Relaxed crystal structures

KHTeO4 (C2/c), relaxed in r2SCAN:
{"group": "C2/c", "cell": {"a": 8.051, "b": 11.573, "c": 5.148, "beta": 126.17}, "sites": [["K", "4e", 0, 0.6613, 0.25], ["Te", "4e", 0, 0.0728, 0.25], ["H", "4d", 0.25, 0.25, 0.5], ["O", "8f", 0.1608, 0.9488, 0.2159], ["O", "8f", 0.1813, 0.1828, 0.2811]]}

KB2O3F (P-3), relaxed in r2SCAN:
{"group": "P-3", "cell": {"a": 4.49, "c": 9.206}, "sites": [["K", "1a", 0, 0, 0], ["K", "1b", 0, 0, 0.5], ["B", "2d", "1/3", "2/3", 0.2258], ["B", "2d", "2/3", "1/3", 0.2662], ["F", "2d", "2/3", "1/3", 0.4246], ["O", "6g", 0.3922, 0.3952, 0.2201]]}

KB2O3F (P3), relaxed in r2SCAN:
{"group": "P3", "cell": {"a": 4.456, "c": 4.733}, "sites": [["K", "1a", 0, 0, 0.5275], ["B", "1b", "1/3", "2/3", -0.0119], ["B", "1c", "2/3", "1/3", 0.0648], ["F", "1c", "2/3", "1/3", 0.3793], ["O", "3d", 0.3854, 0.3888, -0.0185]]}

KB2O3F (P321), relaxed in r2SCAN:
{"group": "P321", "cell": {"a": 4.49, "c": 9.2}, "sites": [["K", "1a", 0, 0, 0], ["K", "1b", 0, 0, 0.5], ["B", "2d", "1/3", "2/3", 0.2257], ["B", "2d", "2/3", "1/3", 0.2662], ["F", "2d", "2/3", "1/3", 0.4247], ["O", "6g", 0.3922, 0.3952, 0.22]]}

KSiO(BO3) (P321), relaxed in r2SCAN:
{"group": "P321", "cell": {"a": 4.694, "c": 10.962}, "sites": [["K", "1a", 0, 0, 0], ["K", "1b", 0, 0, 0.5], ["B", "2d", "1/3", "2/3", 0.182], ["Si", "2d", "2/3", "1/3", 0.2437], ["O", "2d", "2/3", "1/3", 0.3844], ["O", "6g", 0.395, 0.4118, 0.1761]]}

KAl(BO3)F (P321), relaxed in r2SCAN:
{"group": "P321", "cell": {"a": 4.95, "c": 8.952}, "sites": [["K", "1a", 0, 0, 0], ["K", "1b", 0, 0, 0.5], ["B", "2d", "1/3", "2/3", 0.2146], ["Al", "2d", "2/3", "1/3", 0.2672], ["F", "2d", "2/3", "1/3", 0.4581], ["O", "6g", 0.3798, 0.4158, 0.2113]]}
